Relaxed structures: Fm-3m MnO(100) on Fd-3m Si(100)

4 cells of MnO(100) on 5 of Si(100), with [001] along [01-3]; the film is strained by −1.4% and −3.4% in the plane and +2.6% along its normal. The learned potential PET-MAD placed the film on the substrate, for up to three pairs of terminations. DFT then relaxed up to 6 Å on each side of the interface, with the rest of the substrate held and the rest of the film rigid, and the same atoms of each slab alone.

The interface (10 H, 72 Mn, 72 O and 85 Si atoms), relaxed in r2SCAN+rVV10:
239
Lattice="3.8403 7.6806 0 -7.6806 3.8403 0 0 0 57.6" pbc="T T F"
H -1.917 1.659 6.983
H -5.758 5.5 6.983
H -1.917 5.5 6.983
H 1.923 5.5 6.983
H -1.917 9.34 6.983
H -5.766 3.691 8.133
H -1.926 3.691 8.133
H -5.766 7.531 8.133
H -1.926 7.531 8.133
H 1.915 7.531 8.133
Si -1.92 2.223 8.357
Si -5.761 6.063 8.357
Si -1.92 6.063 8.357
Si 1.92 6.063 8.357
Si -1.92 9.904 8.357
Si -0.001 1.895 9.648
Si -3.842 5.736 9.648
Si -0.001 5.736 9.648
Si -3.842 9.576 9.648
Si -0.001 9.576 9.648
Si -3.84 3.818 11.004
Si 0 3.818 11.004
Si -3.84 7.658 11.004
Si 0 7.658 11.004
Si -3.84 11.498 11.004
Si -5.761 3.842 12.36
Si -1.921 3.842 12.36
Si 1.92 3.842 12.36
Si -1.921 7.683 12.36
Si 1.92 7.683 12.36
Si -1.92 1.92 13.715
Si -5.76 5.76 13.715
Si -1.92 5.76 13.715
Si 1.92 5.76 13.715
Si -1.92 9.601 13.715
Si -3.84 1.92 15.073
Si 0 1.92 15.073
Si -3.84 5.76 15.073
Si 0 5.76 15.073
Si -3.84 9.601 15.073
Si 0 0 16.43
Si -3.84 3.84 16.43
Si 0 3.84 16.43
Si -3.84 7.681 16.43
Si 0 7.681 16.43
Si -5.76 3.84 17.788
Si -1.92 3.84 17.788
Si 1.92 3.84 17.788
Si -1.92 7.681 17.788
Si 1.92 7.681 17.788
Si -1.92 1.92 19.146
Si -5.76 5.76 19.146
Si -1.92 5.76 19.146
Si 1.92 5.76 19.146
Si -1.92 9.601 19.146
Si -3.84 1.92 20.504
Si 0 1.92 20.504
Si -3.84 5.76 20.504
Si 0 5.76 20.504
Si -3.84 9.601 20.504
Si 0 0 21.861
Si -3.84 3.84 21.861
Si 0 3.84 21.861
Si -3.84 7.681 21.861
Si 0 7.681 21.861
Si -5.76 3.84 23.219
Si -1.92 3.84 23.219
Si 1.92 3.84 23.219
Si -1.92 7.681 23.219
Si 1.92 7.681 23.219
Si -1.92 1.92 24.577
Si -5.76 5.76 24.577
Si -1.92 5.76 24.577
Si 1.92 5.76 24.577
Si -1.92 9.601 24.577
Si -0.008 1.984 25.935
Si -3.827 5.683 25.938
Si -0.012 5.821 25.942
Si -3.84 9.526 25.9
Si 0.002 9.566 25.972
Si -3.838 11.497 27.132
Si -0.046 3.943 27.315
Si -3.813 7.593 27.272
Si -3.816 3.777 27.357
Si -0.003 7.679 27.41
Si -5.838 3.797 28.557
Si 2.038 7.606 28.625
Si -5.759 7.676 28.591
Si -1.924 3.844 28.796
Si -1.963 7.634 28.766
Si -1.147 1.826 29.834
Si -6.341 5.727 29.758
Si 2.686 5.691 29.831
Si -2.587 9.634 29.884
Si -2.514 5.754 30.13
Mn -4.575 6.503 31.549
O -1.634 5.728 31.584
Mn 0.56 1.717 32.228
Mn 1.612 8.536 32.158
Mn -2.04 10.474 32.225
Mn 2.711 5.593 32.308
Mn -1.453 7.662 32.278
Mn -0.111 4.678 32.363
O 1.033 6.611 32.398
O -3.504 8.061 32.392
O -0.385 9.424 32.373
O -3.786 11.288 32.437
O -1.379 2.67 32.545
O 1.505 3.502 32.48
Mn -3.099 3.682 32.468
O -4.831 4.611 32.469
O -1.242 7.381 34.424
O -0.284 4.613 34.514
O 2.646 5.487 34.544
Mn 0.728 6.495 34.538
Mn -3.158 8.311 34.523
O 0.707 1.649 34.642
Mn 1.725 3.54 34.6
O -3.11 3.608 34.641
Mn -5.055 4.592 34.564
Mn 3.607 7.418 34.578
O 1.663 8.388 34.616
Mn -0.248 9.31 34.613
O -2.138 10.256 34.552
Mn -1.185 2.626 34.685
Mn -2.196 5.508 34.745
O -4.056 6.414 34.822
Mn 2.663 5.42 36.839
O 0.727 6.383 36.846
O -0.224 9.242 36.847
Mn -2.149 10.219 36.819
Mn 0.75 1.565 36.868
O -1.187 2.549 36.884
Mn -3.126 3.49 36.886
O 1.672 3.519 36.862
O -5.025 4.433 36.917
Mn -0.205 4.461 36.876
O -2.109 5.424 36.891
Mn -4.079 6.398 36.919
Mn -1.187 7.345 36.891
O 3.612 7.329 36.86
O -3.087 8.31 36.878
Mn 1.704 8.289 36.853
O 0.755 1.511 39.133
Mn -1.165 2.471 39.133
O -3.085 3.431 39.133
Mn 1.715 3.431 39.133
Mn -5.005 4.391 39.133
O -0.205 4.391 39.133
Mn -2.125 5.351 39.133
O 2.675 5.352 39.133
O -4.045 6.312 39.133
Mn 0.755 6.312 39.133
O -1.165 7.272 39.133
Mn 3.635 7.272 39.133
Mn -3.085 8.232 39.133
O 1.715 8.232 39.133
Mn -0.205 9.192 39.133
O -2.125 10.152 39.133
O -1.145 2.413 41.389
Mn -3.066 3.373 41.389
O -4.986 4.333 41.389
Mn -0.185 4.333 41.389
Mn -6.906 5.293 41.389
O -2.105 5.293 41.389
Mn -4.026 6.253 41.389
O 0.775 6.253 41.389
O -5.946 7.213 41.389
Mn -1.145 7.213 41.389
O -3.066 8.173 41.389
Mn 1.735 8.173 41.389
Mn -4.986 9.133 41.389
O -0.185 9.133 41.389
Mn -2.105 10.093 41.389
O -4.026 11.053 41.389
Mn -1.126 2.354 43.644
O -3.046 3.314 43.644
Mn -4.966 4.274 43.644
O -0.166 4.274 43.644
O -6.886 5.234 43.644
Mn -2.086 5.234 43.644
O -4.006 6.194 43.644
Mn 0.794 6.194 43.644
Mn -5.926 7.154 43.644
O -1.126 7.154 43.644
Mn -3.046 8.114 43.644
O 1.754 8.114 43.644
O -4.966 9.074 43.644
Mn -0.166 9.074 43.644
O -2.086 10.034 43.644
Mn -4.006 10.994 43.644
O -1.106 2.295 45.9
Mn -3.026 3.255 45.9
O -4.947 4.215 45.9
Mn -0.146 4.215 45.9
Mn -6.867 5.175 45.9
O -2.066 5.175 45.9
Mn -3.986 6.135 45.9
O 0.814 6.135 45.9
O -5.907 7.095 45.9
Mn -1.106 7.095 45.9
O -3.026 8.056 45.9
Mn 1.774 8.056 45.9
Mn -4.947 9.015 45.9
O -0.146 9.015 45.9
Mn -2.066 9.976 45.9
O -3.986 10.936 45.9
Mn -1.087 2.236 48.156
O -3.007 3.196 48.156
Mn -4.927 4.156 48.156
O -0.127 4.156 48.156
O -6.847 5.116 48.156
Mn -2.047 5.117 48.156
O -3.967 6.077 48.156
Mn 0.834 6.077 48.156
Mn -5.887 7.037 48.156
O -1.087 7.037 48.156
Mn -3.007 7.997 48.156
O 1.794 7.997 48.156
O -4.927 8.957 48.156
Mn -0.127 8.957 48.156
O -2.047 9.917 48.156
Mn -3.967 10.877 48.156
O -1.067 2.177 50.412
Mn -2.987 3.138 50.412
O -4.907 4.098 50.412
Mn -0.107 4.098 50.412
Mn -6.827 5.058 50.412
O -2.027 5.058 50.412
Mn -3.947 6.018 50.412
O 0.853 6.018 50.412
O -5.867 6.978 50.412
Mn -1.067 6.978 50.412
O -2.987 7.938 50.412
Mn 1.813 7.938 50.412
Mn -4.907 8.898 50.412
O -0.107 8.898 50.412
Mn -2.027 9.858 50.412
O -3.947 10.818 50.412

The strained slab of Fm-3m MnO(100) alone (72 Mn and 72 O atoms), relaxed in r2SCAN+rVV10:
144
Lattice="3.8403 7.6806 0 -7.6806 3.8403 0 0 0 32" pbc="T T F"
Mn 0.668 1.639 6.996
O -1.248 2.588 6.99
O 1.632 3.548 6.99
Mn -3.172 3.559 6.996
O -5.088 4.508 6.99
Mn -0.292 4.519 6.996
O -2.208 5.468 6.99
Mn 2.588 5.479 6.996
Mn -4.132 6.439 6.996
O 0.672 6.428 6.99
Mn -1.252 7.4 6.996
O 3.552 7.388 6.99
O -3.168 8.348 6.99
Mn 1.628 8.36 6.996
O -0.288 9.309 6.99
Mn -2.212 10.28 6.996
O 0.688 1.578 9.219
Mn -1.232 2.537 9.214
O -3.152 3.498 9.219
Mn 1.649 3.497 9.214
Mn -5.072 4.457 9.214
O -0.272 4.458 9.219
Mn -2.192 5.418 9.214
O 2.608 5.418 9.219
O -4.112 6.378 9.219
Mn 0.689 6.378 9.214
O -1.232 7.338 9.219
Mn 3.569 7.338 9.214
Mn -3.152 8.298 9.214
O 1.648 8.299 9.219
Mn -0.271 9.258 9.214
O -2.192 10.219 9.219
Mn 0.708 1.518 11.483
O -1.212 2.479 11.484
Mn -3.132 3.438 11.483
O 1.668 3.439 11.484
O -5.053 4.399 11.484
Mn -0.252 4.398 11.483
O -2.173 5.359 11.484
Mn 2.628 5.358 11.483
Mn -4.093 6.318 11.483
O 0.708 6.319 11.484
Mn -1.212 7.278 11.483
O 3.588 7.279 11.484
O -3.133 8.239 11.484
Mn 1.668 8.239 11.483
O -0.252 9.199 11.484
Mn -2.172 10.159 11.483
O 0.727 1.458 13.744
Mn -1.193 2.418 13.744
O -3.113 3.378 13.744
Mn 1.687 3.378 13.744
Mn -5.033 4.338 13.744
O -0.233 4.338 13.744
Mn -2.153 5.298 13.744
O 2.647 5.298 13.744
O -4.073 6.258 13.744
Mn 0.727 6.258 13.744
O -1.193 7.218 13.744
Mn 3.607 7.218 13.744
Mn -3.113 8.178 13.744
O 1.687 8.178 13.744
Mn -0.233 9.138 13.744
O -2.153 10.098 13.744
O -1.173 2.359 16
Mn -3.094 3.319 16
O -5.014 4.279 16
Mn -0.213 4.279 16
Mn -6.934 5.239 16
O -2.134 5.239 16
Mn -4.054 6.199 16
O 0.747 6.199 16
O -5.974 7.159 16
Mn -1.173 7.159 16
O -3.094 8.12 16
Mn 1.707 8.12 16
Mn -5.014 9.079 16
O -0.213 9.079 16
Mn -2.134 10.04 16
O -4.054 11 16
Mn -1.154 2.3 18.256
O -3.074 3.26 18.256
Mn -4.994 4.22 18.256
O -0.194 4.22 18.256
O -6.914 5.181 18.256
Mn -2.114 5.181 18.256
O -4.034 6.141 18.256
Mn 0.766 6.141 18.256
Mn -5.954 7.101 18.256
O -1.154 7.101 18.256
Mn -3.074 8.061 18.256
O 1.726 8.061 18.256
O -4.994 9.021 18.256
Mn -0.194 9.021 18.256
O -2.114 9.981 18.256
Mn -4.034 10.941 18.256
O -1.134 2.241 20.511
Mn -3.054 3.202 20.511
O -4.975 4.162 20.511
Mn -0.174 4.162 20.511
Mn -6.895 5.122 20.511
O -2.094 5.122 20.511
Mn -4.015 6.082 20.511
O 0.786 6.082 20.511
O -5.935 7.042 20.511
Mn -1.134 7.042 20.511
O -3.054 8.002 20.511
Mn 1.746 8.002 20.511
Mn -4.975 8.962 20.511
O -0.174 8.962 20.511
Mn -2.094 9.922 20.511
O -4.015 10.882 20.511
Mn -1.115 2.183 22.767
O -3.035 3.143 22.767
Mn -4.955 4.103 22.767
O -0.155 4.103 22.767
O -6.875 5.063 22.767
Mn -2.075 5.063 22.767
O -3.995 6.023 22.767
Mn 0.805 6.023 22.767
Mn -5.915 6.983 22.767
O -1.115 6.983 22.767
Mn -3.035 7.943 22.767
O 1.765 7.943 22.767
O -4.955 8.903 22.767
Mn -0.155 8.903 22.767
O -2.075 9.863 22.767
Mn -3.995 10.823 22.767
O -1.095 2.124 25.023
Mn -3.015 3.084 25.023
O -4.935 4.044 25.023
Mn -0.135 4.044 25.023
Mn -6.856 5.004 25.023
O -2.055 5.004 25.023
Mn -3.975 5.964 25.023
O 0.825 5.964 25.023
O -5.896 6.924 25.023
Mn -1.095 6.924 25.023
O -3.015 7.885 25.023
Mn 1.785 7.885 25.023
Mn -4.935 8.845 25.023
O -0.135 8.845 25.023
Mn -2.055 9.805 25.023
O -3.975 10.765 25.023
